Relaxed point defects in Ag5GeO4 (P21/c)

Each is one defect in a periodic cell, named by the atoms that it adds and removes. Nearby atoms may have rearranged, and its site needn't be the most stable one. Unless it was free, the lattice is the bulk crystal's, which may come from another functional.

Ge in place of one Ag atom (Ag39Ge9O32, charge -1), relaxed in r2SCAN:
80
Lattice="-6.1898 0 9.1359 6.6758 0 9.1607 -6.4328 9.8925 -0.0124" pbc="T T T"
Ag -3.893 6.618 0.867
O -1.591 3.51 1.285
O 0.029 0.65 2.064
Ge -3.078 3.796 2.242
Ge -6.409 8.772 2.293
O -3.121 5.526 2.649
O -4.977 8.357 3.254
Ag -1.965 0.82 3.663
O -2.982 2.816 3.735
Ag -4.968 6.21 3.934
Ag -1.307 6.198 3.897
Ag -1.22 3.748 5.121
Ag -4.852 3.849 5.194
Ag -4.174 9.085 5.358
O -3.154 7.102 5.465
Ag -7.579 8.41 5.53
O 1.577 1.33 5.812
Ag -1.316 8.484 5.754
O -1.383 1.515 5.981
O -4.61 1.676 5.97
Ag -6.365 5.932 6.291
Ag 0.044 5.898 6.397
O -3.014 4.361 6.472
Ge -3.025 0.976 6.934
Ge 0.162 1.089 6.864
Ge -3.097 6.074 6.932
O -6.398 9.245 7.217
Ag 3.547 0.869 7.282
O -8.031 6.349 7.775
O -4.608 6.3 7.869
O -1.64 6.448 7.872
Ag -2.445 3.112 8.26
Ag 1.112 4.043 8.307
Ag -5.372 4.14 8.322
O -6.129 2.014 8.357
O 0.273 2.035 8.35
Ag -10.874 8.634 8.366
Ag -4.464 8.681 8.428
Ag -1.66 8.6 8.616
Ag -8.154 8.563 8.677
Ag -4.201 1.298 9.562
Ag 2.152 1.23 9.651
Ag 4.955 1.141 9.805
Ag -1.434 1.214 9.916
Ag -7.22 5.832 9.944
O 0.192 7.88 9.92
Ag -0.583 5.826 9.988
O -6.169 7.876 10.047
Ag -4.378 6.394 10.239
O -1.376 3.746 10.298
O -4.329 3.547 10.433
O 2.151 3.374 10.47
Ag -3.067 8.952 10.957
Ag -9.476 9.113 11.011
O 0.358 0.662 11.272
Ge -2.833 3.936 11.324
Ge -6.147 8.796 11.577
O -2.909 5.669 11.714
Ag -5.99 4.04 11.912
Ag 0.454 3.962 11.881
O -1.229 8.467 12.402
Ag -4.557 1.48 12.479
O -4.688 8.386 12.518
O -7.64 8.51 12.506
Ag 1.871 1.404 12.679
O -2.758 2.924 12.799
Ag -1.762 0.881 12.917
Ag -1.073 6.131 12.973
Ag -4.705 6.147 13.213
Ag -0.948 3.726 14.223
Ag -4.631 3.681 14.417
O -2.892 6.822 14.53
Ag -3.68 9 14.517
O -0.92 1.571 15.021
O -2.73 4.141 15.661
Ge 0.518 1.173 15.961
Ge -2.824 5.896 16.03
O -5.845 9.297 16.088
O -4.301 6.087 17.037
Ag -1.699 3.473 17.431

Ge in place of one Ag atom (Ag39Ge9O32, charge +2, atomic moments summing to 0.8 μB), loosely relaxed in r2SCAN:
80
Lattice="-6.1898 0 9.1359 6.6758 0 9.1607 -6.4328 9.8925 -0.0124" pbc="T T T"
Ag -4.639 6.259 1.017
O -1.621 3.338 1.265
O 0.414 0.671 1.725
Ge -3.101 3.711 2.221
Ge -6.288 8.81 2.249
O -3.102 5.486 2.492
O -4.86 8.432 3.209
O -7.799 8.775 3.186
Ag -2.291 0.837 3.686
Ag 0.595 1.686 3.771
O -3.027 2.857 3.775
Ag -4.97 6.247 3.95
Ag -1.385 6.2 3.977
Ag -1.164 3.673 5.05
Ag -4.769 3.802 5.202
O -3.151 6.991 5.413
Ag -4.048 9.03 5.414
Ag -7.646 8.487 5.53
O 1.76 1.316 5.81
O -4.693 1.383 5.817
O -1.137 1.477 5.823
Ag -6.371 5.942 6.264
Ag 0.071 5.81 6.408
O -3.006 4.277 6.584
Ge 0.293 1.058 6.806
Ge -3.098 6.026 6.922
O -6.194 9.192 7.102
Ag -2.847 0.895 7.246
Ag 3.543 0.894 7.382
O -8.007 6.463 7.752
O -1.627 6.476 7.818
O -4.607 6.292 7.853
Ag -1.497 3.487 7.968
O 0.28 2.025 8.305
Ag 1.345 4.045 8.325
Ag -5.37 4.244 8.357
Ag -10.775 8.647 8.412
Ag -4.399 8.619 8.432
O -5.574 1.992 8.464
Ag -7.98 8.652 8.476
Ag -1.612 8.601 8.627
Ag 2.064 1.156 9.713
Ag -1.646 1.186 9.822
Ge -4.425 1.392 9.784
Ag 4.848 1.119 9.89
Ag -0.869 5.772 9.918
O 0.271 7.809 9.952
O -6.232 7.867 10.033
Ag -7.734 6.179 10.089
Ag -4.57 6.337 10.284
O -1.408 3.458 10.37
O -4.33 3.086 10.539
O 2.098 3.326 10.48
Ag -9.367 8.742 10.84
Ag -3.08 8.833 10.923
O 0.224 0.687 11.102
Ge -2.83 3.712 11.397
Ge -6.194 8.847 11.529
O -3.01 5.471 11.563
Ag -6.092 4.262 11.732
Ag 0.435 4.106 11.824
O -4.738 8.421 12.448
O -7.688 8.615 12.508
Ag 1.117 1.51 12.91
O -2.758 2.837 12.93
Ag -1.151 6.162 12.928
Ag -1.992 0.816 12.952
Ag -4.741 6.2 13.191
Ag -0.892 3.717 14.2
Ag -4.512 3.73 14.376
O -2.867 6.997 14.472
Ag -3.874 9.021 14.563
Ag -7.359 8.521 14.828
O -0.877 1.839 15.487
O -2.693 4.3 15.666
Ge -2.801 6.055 15.996
Ge 0.607 1.136 16.088
O -5.954 9.287 16.388
O -4.299 6.294 16.947
Ag -1.694 3.61 17.469

Ge in place of one O atom (Ag40Ge9O31, charge +2), loosely relaxed in r2SCAN:
80
Lattice="-6.1898 0 9.1359 6.6758 0 9.1607 -6.4328 9.8925 -0.0124" pbc="T T T"
Ag -4.6 6.413 1.153
O -1.551 3.427 1.307
O 0.06 0.673 2.069
Ge -3.075 3.746 2.201
O -3.054 5.52 2.423
Ge -6.472 8.828 2.438
O -5.095 8.415 3.483
Ag 1.594 1.38 3.565
Ag -2.278 0.822 3.676
O -2.978 2.878 3.755
Ag -1.448 5.971 4.01
Ag -4.902 6.205 4.007
Ag -4.671 3.696 5.111
Ag -1.195 3.529 5.214
O -3.202 6.964 5.516
Ag -7.566 8.488 5.497
Ag -3.849 9.013 5.472
O 1.715 1.098 5.945
O -1.22 1.321 5.881
Ag -6.174 5.59 6.299
Ag 0.067 5.717 6.337
Ge 0.204 1.026 6.882
O -3.242 4.48 6.905
Ge -3.088 6.28 7.191
Ag -3.057 1.374 7.29
Ag 3.598 1.102 7.405
O -6.48 9.158 7.439
O -1.39 6.531 7.74
Ge -6.582 7.323 7.939
Ag -7.765 3.588 8.016
Ag -1.495 3.629 8.023
O -6.068 2.039 8.212
O -8.409 6.975 8.151
O 0.263 2.073 8.307
Ag -4.096 8.642 8.261
Ag 1.362 4.068 8.375
Ag -4.959 4.124 8.459
Ag -11.217 8.663 8.49
Ag -1.449 8.687 8.593
Ag -8.651 9.156 8.707
Ag 2.109 1.16 9.649
Ag -4.364 1.211 9.698
Ag -3.696 6.355 9.738
Ag 4.936 1.196 9.849
O -6.339 7.568 9.764
Ag -0.75 5.762 9.877
Ag -1.607 1.452 9.955
O 0.202 7.789 10.15
Ag -7.088 5.522 10.17
O 2.125 3.295 10.491
O -4.333 3.394 10.525
O -1.364 3.639 10.516
O 0.252 0.462 10.911
Ag -3.032 8.917 10.853
Ag -9.613 9.061 11.203
Ge -6.218 8.616 11.268
Ge -2.883 3.883 11.434
O -2.982 5.64 11.72
Ag 0.496 4.083 11.886
Ag -5.961 3.836 12.079
O -4.749 8.177 12.124
O -7.67 8.265 12.239
O -1.347 8.573 12.456
Ag 1.352 1.286 12.653
Ag -1.658 0.864 12.895
O -2.817 2.908 12.936
Ag -1.102 6.166 13.015
Ag -4.763 6.14 13.154
Ag -0.944 3.704 14.167
Ag -6.989 8.428 14.349
Ag -4.47 3.713 14.512
Ag -3.841 9.049 14.524
O -2.883 7.082 14.615
O 1.916 1.333 14.831
O -1.016 1.594 14.986
Ge 0.456 1.124 15.858
O -2.594 4.472 15.884
Ge -2.915 6.198 16.15
O -6.082 9.254 16.106
O -4.45 6.311 17.032

Ge in place of one O atom (Ag40Ge9O31, charge +4), loosely relaxed in r2SCAN:
80
Lattice="-6.1898 0 9.1359 6.6758 0 9.1607 -6.4328 9.8925 -0.0124" pbc="T T T"
Ag -4.194 6.488 0.861
O -1.657 3.803 1.39
O 0.304 0.577 2.029
Ge -6.311 8.732 2.306
Ge -3.104 3.991 2.401
O -3.179 5.85 2.858
O -4.665 8.222 3.042
O -7.711 8.479 3.351
Ag 1.677 1.376 3.535
Ag -1.882 0.905 3.777
O -3.058 2.946 3.825
Ge -3.201 7.462 3.875
Ag -5.367 5.847 3.964
Ag -1.137 3.619 5.09
Ag -4.944 3.585 5.361
Ag -7.684 8.521 5.68
O 1.89 1.447 5.79
Ag -1.602 8.266 5.837
O -4.8 1.304 5.857
O -1.082 1.471 5.904
Ag -4.42 8.06 5.992
O -3.022 4.325 6.438
Ag 0.086 5.843 6.436
Ag -6.523 5.9 6.37
Ge 0.445 1.084 6.738
O -6 9.196 7.045
Ag -2.865 0.937 7.217
Ag 3.508 0.728 7.271
Ge -3.154 5.829 7.294
Ag -1.426 3.53 7.911
O -8.093 6.516 7.879
O -1.679 6.541 7.875
O -4.729 6.202 7.96
O -6.382 1.969 8.238
Ag -5.578 4.03 8.225
O 0.485 1.974 8.302
Ag 1.362 4.044 8.299
Ag -10.956 8.79 8.329
Ag -8.085 8.689 8.49
Ag -1.652 8.678 8.833
Ag -4.475 8.892 8.798
Ag -4.358 1.502 9.397
Ag -1.374 1.32 9.591
Ag 2.33 1.52 9.749
Ag -7.2 5.829 9.946
Ag 5.038 1.214 10.046
Ag -0.494 5.774 10.037
O 0.289 7.799 9.973
O -6.323 7.88 9.971
O -4.321 3.638 10.207
O -1.338 3.696 10.234
Ag -4.478 6.524 10.335
O 2.115 3.73 10.6
Ag -9.517 9.477 10.658
Ge -2.859 3.992 11.145
Ag -3.073 9.021 11.216
O 0.168 0.607 11.32
O -2.833 5.748 11.496
Ge -6.329 8.745 11.529
Ag -5.856 3.835 11.874
Ag 0.268 3.644 11.952
O -8.013 8.392 12.229
Ag 1.907 1.343 12.596
Ag -1.527 1.382 12.556
O -4.987 8.272 12.562
O -2.877 3.108 12.697
Ag -7.096 5.995 13.008
Ag -1.289 6.121 13.08
Ag -4.485 6.097 13.225
Ag -1.045 3.678 14.328
Ag -4.577 3.7 14.42
Ag -3.895 9.075 14.541
O -2.891 7.105 14.611
O -1.1 1.429 14.905
O -2.78 4.351 15.707
Ge 0.322 1.011 15.873
Ge -2.853 6.092 16.085
O -6.187 9.145 16.198
O -4.356 6.322 17.026
Ag -1.796 3.325 17.405

Ge in place of one O atom (Ag40Ge9O31, charge -2), relaxed in r2SCAN:
80
Lattice="-6.1898 0 9.1359 6.6758 0 9.1607 -6.4328 9.8925 -0.0124" pbc="T T T"
Ag -4.661 6.351 1.07
O -1.533 3.507 1.199
O 0.073 0.615 2
Ge -3 3.932 2.104
O -2.991 5.691 2.38
Ge -6.436 8.758 2.363
O -4.984 8.376 3.315
O -3.015 2.97 3.615
Ag -1.979 0.889 3.847
Ag 1.11 1.346 3.76
Ag -4.887 6.165 4.029
Ag -1.119 3.741 4.999
Ag -4.811 3.706 5.268
O -2.947 6.817 5.281
Ag -4.41 8.659 5.649
Ag -7.708 8.413 5.708
O -4.686 1.37 5.815
Ag -1.45 8.463 5.78
O 1.713 1.534 5.878
O -1.238 1.619 5.92
Ag 0.122 5.99 6.14
Ag -6.515 5.708 6.297
O -2.819 4.147 6.44
Ge 0.233 1.217 6.828
Ge -2.954 5.905 6.851
O -6.225 9.351 7.086
Ag -2.904 0.887 7.328
Ag 3.515 0.885 7.306
O -1.433 6.38 7.7
O -8.241 6.471 7.937
Ge -4.947 6.528 7.994
Ag 1.008 4.155 8.19
O -6.083 1.921 8.31
Ag -2.062 3.464 8.326
O 0.294 2.1 8.366
Ag -5.186 4.005 8.378
Ag -10.906 8.622 8.411
Ag -8.139 8.64 8.579
Ag -1.702 8.538 8.66
Ag -4.499 8.879 8.68
Ag -4.265 1.127 9.695
Ag 2.166 1.47 9.679
Ag 4.946 1.192 9.765
Ag -6.816 5.811 9.812
Ag -1.477 1.135 9.852
Ag -0.859 5.761 9.873
O 0.196 7.804 10.018
O -6.496 8.101 10.081
Ag -3.785 6.475 10.154
O 2.176 3.643 10.345
O -1.337 3.472 10.444
O -4.235 3.265 10.486
Ag -9.489 8.85 10.938
Ag -3.066 9.172 11.045
O 0.247 0.814 11.353
Ge -2.811 3.716 11.431
Ge -6.266 8.943 11.605
Ag -5.939 4.002 11.817
O -2.792 5.467 11.802
Ag 0.514 4.065 11.868
O -4.769 8.438 12.428
O -1.264 8.488 12.448
Ag 1.907 1.537 12.549
O -7.736 8.62 12.577
O -2.767 2.797 12.939
Ag -7.436 6.191 12.876
Ag -2.118 0.74 12.978
Ag -1.015 6.15 13.017
Ag -4.676 6.213 12.984
Ag -0.945 3.61 14.15
Ag -4.554 3.81 14.305
Ag -3.845 9.063 14.514
O -2.914 7.019 14.573
O -0.972 1.504 15.049
O -2.779 4.302 15.667
Ge 0.503 1.05 15.922
Ge -2.926 6.033 16.071
O -5.981 9.179 16.174
O -4.463 6.256 16.963
Ag -1.317 3.568 17.177

Ge in place of one O atom (Ag40Ge9O31, charge +3, atomic moments summing to 0.8 μB), loosely relaxed in r2SCAN:
80
Lattice="-6.1898 0 9.1359 6.6758 0 9.1607 -6.4328 9.8925 -0.0124" pbc="T T T"
Ag -4.579 6.426 1.158
O -1.57 3.409 1.315
O 0.071 0.672 2.068
Ge -3.083 3.742 2.222
O -3.048 5.517 2.448
Ge -6.469 8.826 2.434
O -5.094 8.394 3.472
Ag 1.602 1.385 3.553
Ag -2.272 0.834 3.665
O -2.978 2.878 3.781
Ag -1.418 5.968 4.01
Ag -4.92 6.189 4.002
Ag -4.697 3.67 5.112
Ag -1.173 3.519 5.213
Ag -3.86 9.055 5.438
O -3.247 6.99 5.508
Ag -7.574 8.498 5.5
O -1.225 1.315 5.885
O 1.712 1.13 5.959
Ag -6.215 5.585 6.289
Ag 0.099 5.727 6.347
Ge 0.198 1.032 6.888
O -3.284 4.48 6.941
Ge -3.052 6.259 7.122
Ag -3.06 1.329 7.286
Ag 3.589 1.136 7.404
O -6.468 9.151 7.432
O -1.401 6.534 7.741
Ag -1.508 3.608 8.024
Ge -6.517 7.328 7.952
O -8.338 6.961 8.116
O -6.075 2.053 8.215
Ag -4.106 8.692 8.247
O 0.25 2.076 8.317
Ag 1.365 4.069 8.385
Ag -4.997 4.166 8.487
Ag -11.213 8.666 8.472
Ag -1.475 8.672 8.605
Ag -8.641 9.123 8.719
Ag -4.364 1.21 9.692
Ag 2.11 1.175 9.669
Ag -3.676 6.394 9.717
Ag 4.949 1.188 9.847
O -6.293 7.534 9.779
Ag -0.723 5.763 9.911
Ag -1.605 1.44 9.96
O 0.194 7.794 10.136
Ag -7.123 5.51 10.166
O 2.12 3.296 10.507
O -4.345 3.406 10.508
O -1.375 3.647 10.489
O 0.258 0.443 10.902
Ag -3.04 8.917 10.869
Ag -9.606 9.064 11.215
Ge -6.208 8.601 11.277
Ge -2.89 3.893 11.413
O -2.984 5.651 11.693
Ag 0.483 4.067 11.885
Ag -5.961 3.83 12.069
O -4.74 8.175 12.144
O -7.661 8.241 12.243
O -1.347 8.594 12.456
Ag 1.341 1.267 12.661
Ag -1.651 0.881 12.885
O -2.829 2.921 12.918
Ag -1.116 6.168 13.011
Ag -4.741 6.131 13.157
Ag -0.961 3.694 14.153
Ag -6.965 8.462 14.329
Ag -4.467 3.699 14.521
Ag -3.846 9.042 14.528
O -2.876 7.081 14.613
O 1.903 1.316 14.84
O -1.025 1.596 14.984
Ge 0.441 1.125 15.868
O -2.586 4.468 15.877
Ge -2.892 6.195 16.146
O -6.127 9.256 16.132
O -4.417 6.314 17.046
Ag -1.1 3.582 17.178

Ge in place of one O atom (Ag40Ge9O31, charge -1, atomic moments summing to 0.8 μB), loosely relaxed in r2SCAN:
80
Lattice="-6.1898 0 9.1359 6.6758 0 9.1607 -6.4328 9.8925 -0.0124" pbc="T T T"
Ag -4.569 6.376 1.012
O -1.551 3.532 1.173
O 0.089 0.606 2.014
Ge -3.007 3.92 2.128
O -2.987 5.681 2.418
Ge -6.43 8.743 2.361
O -4.997 8.353 3.338
O -2.997 2.952 3.627
Ag 1.184 1.292 3.76
Ag -1.899 0.916 3.867
Ag -4.887 6.113 3.943
Ag -1.109 3.754 5
Ag -4.821 3.709 5.272
O -3.021 6.873 5.346
Ag -7.772 8.481 5.679
O -4.706 1.403 5.818
Ag -4.686 8.298 5.838
Ag -1.476 8.463 5.773
O 1.743 1.526 5.88
O -1.217 1.63 5.945
Ag 0.143 5.993 6.161
Ag -6.431 5.765 6.312
O -2.822 4.157 6.416
Ge 0.266 1.214 6.82
Ge -2.943 5.893 6.882
O -6.238 9.339 7.093
Ag 3.501 0.782 7.272
Ag -2.916 0.88 7.308
O -1.418 6.366 7.712
O -8.147 6.529 7.807
Ag 1.081 4.134 8.165
Ge -4.86 6.344 8.223
O -6.1 1.854 8.328
Ag -2.038 3.442 8.285
O 0.321 2.083 8.366
Ag -5.447 3.935 8.365
Ag -10.933 8.656 8.404
Ag -8.18 8.652 8.605
Ag -1.685 8.53 8.667
Ag -4.519 8.826 8.726
Ag 2.188 1.475 9.634
Ag -4.25 1.159 9.698
Ag 4.989 1.176 9.74
Ag -1.47 1.147 9.86
Ag -0.729 5.724 9.869
Ag -6.966 5.859 9.874
O 0.206 7.803 10.003
O -6.478 8.123 10.036
Ag -3.518 6.717 10.247
O -4.25 3.344 10.41
O -1.343 3.51 10.408
O 2.177 3.636 10.359
Ag -9.513 8.892 10.982
Ag -3.049 9.328 11.095
O 0.261 0.812 11.364
Ge -2.828 3.743 11.387
Ge -6.253 8.936 11.584
Ag -5.936 3.981 11.813
O -2.794 5.472 11.836
Ag 0.485 4 11.876
O -4.747 8.407 12.372
O -1.273 8.475 12.423
Ag 1.927 1.543 12.534
O -7.717 8.606 12.558
Ag -2.029 0.783 12.939
O -2.777 2.803 12.883
Ag -7.439 6.21 12.915
Ag -4.686 6.199 12.99
Ag -1.002 6.156 13.031
Ag -0.948 3.646 14.172
Ag -4.547 3.793 14.285
O -2.938 7.065 14.526
Ag -3.885 9.109 14.454
O -0.999 1.534 15.057
O -2.745 4.35 15.588
Ge 0.479 1.05 15.906
Ge -2.889 6.08 16.015
O -5.989 9.174 16.124
O -4.398 6.258 16.961
Ag -1.703 3.492 17.291

O in place of one Ag atom (Ag39Ge8O33, charge +1), relaxed in r2SCAN:
80
Lattice="-6.1898 0 9.1359 6.6758 0 9.1607 -6.4328 9.8925 -0.0124" pbc="T T T"
Ag -4.675 6.384 1.057
O 0.129 0.644 1.974
Ge -3.076 3.921 2.089
Ge -6.428 8.786 2.344
O -3.199 5.654 2.527
O -4.961 8.357 3.26
Ag 1.488 1.264 3.611
O -2.953 2.938 3.584
Ag -1.979 0.923 3.696
Ag -5.014 6.167 3.996
Ag -1.522 6.239 4.024
Ag -4.835 3.727 5.203
Ag -1.221 3.757 5.156
O -3.029 6.933 5.346
Ag -4.205 8.92 5.449
Ag -7.7 8.41 5.618
O -4.628 1.432 5.795
O -1.151 1.622 5.845
O 1.791 1.442 5.856
Ag -6.387 5.823 6.345
Ag 0.084 6.068 6.328
O -2.995 4.293 6.53
Ge 0.284 1.134 6.777
Ge -3.068 6.042 6.922
O -6.179 9.252 6.987
Ag -2.85 0.949 7.274
Ag 3.565 0.863 7.294
O -4.59 6.345 7.767
O -1.604 6.498 7.812
O -8.075 6.447 7.85
O -6.087 2.108 8.246
Ag 1.052 4.096 8.24
O 0.336 2.02 8.317
Ag -1.994 3.544 8.293
Ag -5.13 4.199 8.411
Ag -10.839 8.669 8.4
Ag -4.447 8.577 8.538
Ag -8.051 8.683 8.505
Ag -1.601 8.676 8.593
Ag -4.238 1.214 9.644
Ag 2.157 1.241 9.632
Ag -1.432 1.188 9.798
Ag 4.975 1.263 9.809
Ag -7.097 5.93 9.941
O -6.294 7.947 9.897
Ag -0.902 5.837 10.02
O 0.154 7.825 10.005
O 2.149 3.464 10.336
O -7.764 3.786 10.258
O -4.298 3.342 10.437
O -1.381 3.559 10.418
Ag -9.455 8.889 10.881
Ag -3.025 9.012 10.934
O 0.305 0.651 11.231
Ge -2.883 3.844 11.378
Ge -6.164 8.767 11.477
O -2.875 5.577 11.746
Ag 0.476 3.981 11.849
Ag -6.017 3.552 11.935
O -6.157 5.883 11.912
O -4.676 8.391 12.375
O -7.672 8.542 12.434
Ag 1.88 1.459 12.54
O -1.25 8.571 12.464
Ag -1.821 0.86 12.759
O -2.795 2.842 12.862
Ag -1.08 6.113 13.014
Ag -4.543 6.245 13.162
Ag -0.953 3.654 14.19
Ag -4.565 3.731 14.391
Ag -3.831 9.102 14.475
O -2.98 6.953 14.578
Ag -7.471 8.629 14.789
O -0.917 1.468 14.966
O -2.805 4.265 15.724
Ge 0.559 1.135 15.906
Ge -2.866 6 16.103
O -5.913 9.268 16.243
O -4.388 6.247 17.017
Ag -1.265 3.463 17.071

O in place of one Ag atom (Ag39Ge8O33, charge +3, atomic moments summing to 1.9 μB), relaxed in r2SCAN:
80
Lattice="-6.1898 0 9.1359 6.6758 0 9.1607 -6.4328 9.8925 -0.0124" pbc="T T T"
Ag -4.292 6.231 0.851
O -1.604 3.69 1.211
O 0.198 0.624 1.809
Ge -3.068 3.857 2.215
Ge -6.394 8.769 2.253
O -3.288 5.591 2.637
O -4.932 8.284 3.129
O -7.84 8.685 3.3
Ag 1.1 1.558 3.615
O -2.926 2.908 3.725
Ag -1.999 0.898 3.787
Ag -1.389 6.187 3.867
Ag -5.082 6.177 4.092
Ag -1.084 3.732 4.962
Ag -4.812 3.698 5.3
Ag -7.06 8.309 5.392
Ag -4.137 8.939 5.383
O -3.197 6.919 5.485
O -4.714 1.334 5.735
O 1.726 1.211 5.781
Ag -1.365 8.325 5.827
O -1.181 1.69 5.864
Ag -0.013 5.763 6.44
Ag -6.423 5.779 6.494
Ge 0.23 1.097 6.756
O -3.143 4.238 6.759
Ge -3.151 6.006 7.039
Ag 3.543 0.859 7.307
O -6.441 9.292 7.254
Ag -1.611 3.182 7.812
O -8.157 6.856 7.79
O -1.651 6.446 7.888
O -4.643 6.337 7.967
Ag -8.507 8.941 8.113
O -6.163 2.054 8.211
O 0.325 2.09 8.252
Ag 1.378 4.06 8.295
Ag -5.157 4.079 8.414
O -2.714 1.001 8.484
Ag -11.153 8.565 8.469
Ag -4.553 8.681 8.494
Ag -1.767 8.633 8.696
Ag -4.387 1.034 9.644
Ag 2.126 1.26 9.629
Ag 4.915 1.261 9.813
Ag -7.302 5.903 9.82
O 0.041 7.795 9.949
Ag -1.291 1.074 10.013
Ag -0.737 5.739 9.97
O -6.225 7.865 10.135
O -1.356 3.582 10.213
O -4.298 3.186 10.418
Ag -4.482 6.483 10.431
O 2.125 3.359 10.508
Ag -9.391 8.748 10.884
Ag -3.112 9.082 11.045
Ge -2.82 3.758 11.244
O 0.269 0.689 11.308
O -2.915 5.522 11.539
Ge -6.208 8.817 11.65
Ag -5.911 4.21 11.749
Ag 0.422 4.02 11.891
O -7.741 8.548 12.538
Ag 1.857 1.502 12.591
O -4.735 8.505 12.586
O -2.715 2.9 12.809
Ag -2.05 0.799 12.911
Ag -1.247 6.14 13.003
Ag -4.792 6.312 13.272
Ag -0.962 3.704 14.22
Ag -4.455 3.804 14.314
O -2.967 7.111 14.505
Ag -3.594 9.211 14.723
O -1.025 1.535 14.973
Ge 0.474 1.102 15.842
O -2.776 4.437 15.816
Ge -2.871 6.202 16.026
O -6.065 9.257 16.23
O -4.37 6.387 17.017
Ag -1.258 3.504 17.098

O in place of one Ag atom (Ag39Ge8O33, charge -1), loosely relaxed in r2SCAN:
80
Lattice="-6.1898 0 9.1359 6.6758 0 9.1607 -6.4328 9.8925 -0.0124" pbc="T T T"
Ag -4.792 6.356 1.099
O -1.599 3.647 1.153
O 0.099 0.688 2.006
Ge -3.087 3.905 2.104
Ge -6.418 8.827 2.345
O -3.223 5.646 2.45
O -4.966 8.402 3.281
Ag 1.58 1.294 3.56
O -3 2.957 3.628
Ag -2.031 0.93 3.676
Ag -4.986 6.192 4.005
Ag -1.502 6.189 4.062
Ag -4.823 3.75 5.212
Ag -1.202 3.715 5.207
O -3.115 6.954 5.377
Ag -4.062 8.998 5.448
Ag -7.727 8.439 5.61
O -4.638 1.429 5.809
O 1.788 1.393 5.847
O -1.177 1.521 5.83
Ag 0.091 5.965 6.343
Ag -6.367 5.859 6.355
O -2.997 4.307 6.582
Ge 0.275 1.081 6.76
Ge -3.093 6.065 6.937
O -6.176 9.205 6.995
Ag -2.859 0.915 7.285
Ag 3.568 0.923 7.325
O -4.6 6.327 7.827
O -8.077 6.451 7.833
O -1.618 6.529 7.807
O 0.327 2.005 8.276
O -6.061 2.099 8.276
Ag -1.909 3.585 8.301
Ag 1.08 4.108 8.306
Ag -5.131 4.179 8.406
Ag -10.818 8.661 8.415
Ag -4.424 8.575 8.513
Ag -8.06 8.667 8.52
Ag -1.614 8.704 8.56
Ag -4.244 1.205 9.643
Ag 2.132 1.214 9.626
Ag -1.454 1.158 9.787
Ag 4.94 1.255 9.818
Ag -7.085 5.902 9.843
O -6.286 7.977 9.873
O 0.207 7.903 9.979
Ag -1.097 6.01 10.051
O -4.27 3.335 10.435
O -1.348 3.437 10.427
O 2.128 3.413 10.37
Ag -9.454 8.896 10.896
Ag -3.026 8.983 10.907
O 0.341 0.65 11.181
Ge -2.845 3.83 11.355
Ge -6.145 8.765 11.456
O -2.782 5.574 11.646
Ag 0.45 4.061 11.826
O -6.249 5.792 11.767
Ag -6.007 3.585 11.991
O -4.671 8.381 12.361
O -7.656 8.591 12.421
O -1.247 8.567 12.437
Ag 1.816 1.483 12.569
Ag -1.771 0.898 12.773
O -2.765 2.878 12.874
Ag -1.087 6.132 13.054
Ag -4.626 6.163 13.13
Ag -0.933 3.678 14.221
Ag -4.581 3.724 14.412
Ag -3.868 9.071 14.445
O -2.96 6.947 14.559
Ag -7.281 8.588 14.673
O -0.916 1.512 15.006
O -2.796 4.266 15.735
Ge 0.556 1.145 15.933
Ge -2.869 6.007 16.085
O -5.929 9.28 16.267
O -4.369 6.292 17.014
Ag -1.287 3.513 17.145

O in place of one Ag atom (Ag39Ge8O33, charge -3), relaxed in r2SCAN:
80
Lattice="-6.1898 0 9.1359 6.6758 0 9.1607 -6.4328 9.8925 -0.0124" pbc="T T T"
Ag -3.758 6.738 0.884
O -1.593 3.576 1.358
O 0.026 0.726 2.118
Ge -3.113 3.83 2.289
Ge -6.408 8.855 2.38
O -3.146 5.579 2.644
O -4.946 8.459 3.303
Ag -2.234 0.803 3.806
O -3.044 2.882 3.781
Ag -1.3 6.126 3.915
Ag -4.948 6.313 4.003
Ag -1.173 3.737 5.157
Ag -4.838 3.941 5.225
O -3.072 6.977 5.452
Ag -3.896 9.026 5.461
O -1.073 1.577 5.739
Ag -7.886 8.489 5.682
O 1.818 1.284 5.843
O -4.869 1.74 5.872
Ag 0.083 5.928 6.378
Ag -6.383 6.061 6.351
O -2.98 4.238 6.616
Ge 0.274 1.064 6.751
Ge -2.999 5.984 6.94
O -6.254 9.208 7.075
O -9.637 9.468 7.081
Ag -2.9 1.825 7.3
Ag 3.503 1.003 7.454
O -4.529 6.304 7.842
O -8.089 6.403 7.872
O -1.573 6.498 7.865
Ag -5.221 4.118 8.226
O 0.348 1.98 8.281
Ag 1.088 4.02 8.297
O -6.164 2.1 8.412
Ag -4.469 8.723 8.435
Ag -11.053 8.696 8.532
Ag -1.679 8.661 8.582
Ag -8.122 8.75 8.673
Ag -4.293 1.375 9.706
Ag 2.122 1.238 9.774
Ag -1.48 1.451 9.754
Ag 4.929 1.178 9.916
O -6.24 7.859 9.92
Ag -7.086 5.775 9.966
Ag -0.561 5.859 9.954
O 0.25 7.94 10.003
Ag -4.184 6.402 10.082
O -4.281 3.635 10.396
O -1.282 3.748 10.381
O 2.131 3.418 10.49
Ag -3.03 8.924 10.929
Ag -9.41 9.314 11.081
O 0.321 0.64 11.188
Ge -2.787 3.99 11.3
Ge -6.177 8.766 11.444
O -2.871 5.736 11.698
Ag -5.942 3.973 11.946
Ag 0.465 4.077 11.938
O -4.718 8.316 12.368
O -7.638 8.389 12.397
O -1.251 8.52 12.425
Ag -4.513 1.453 12.604
O -2.782 3.049 12.819
Ag 1.362 1.423 12.923
Ag -1.639 1.046 12.976
Ag -1.046 6.232 13.021
Ag -4.695 6.129 13.183
Ag -0.949 3.822 14.275
Ag -4.584 3.692 14.442
Ag -4.007 9.029 14.37
Ag -7.104 8.594 14.533
O -2.914 6.785 14.554
O -1.076 1.684 15.149
O -2.735 4.17 15.759
Ge 0.418 1.246 16.014
Ge -2.854 5.929 16.095
O -6.128 9.376 16.277
O -4.326 6.096 17.112
Ag -1.577 3.543 17.469
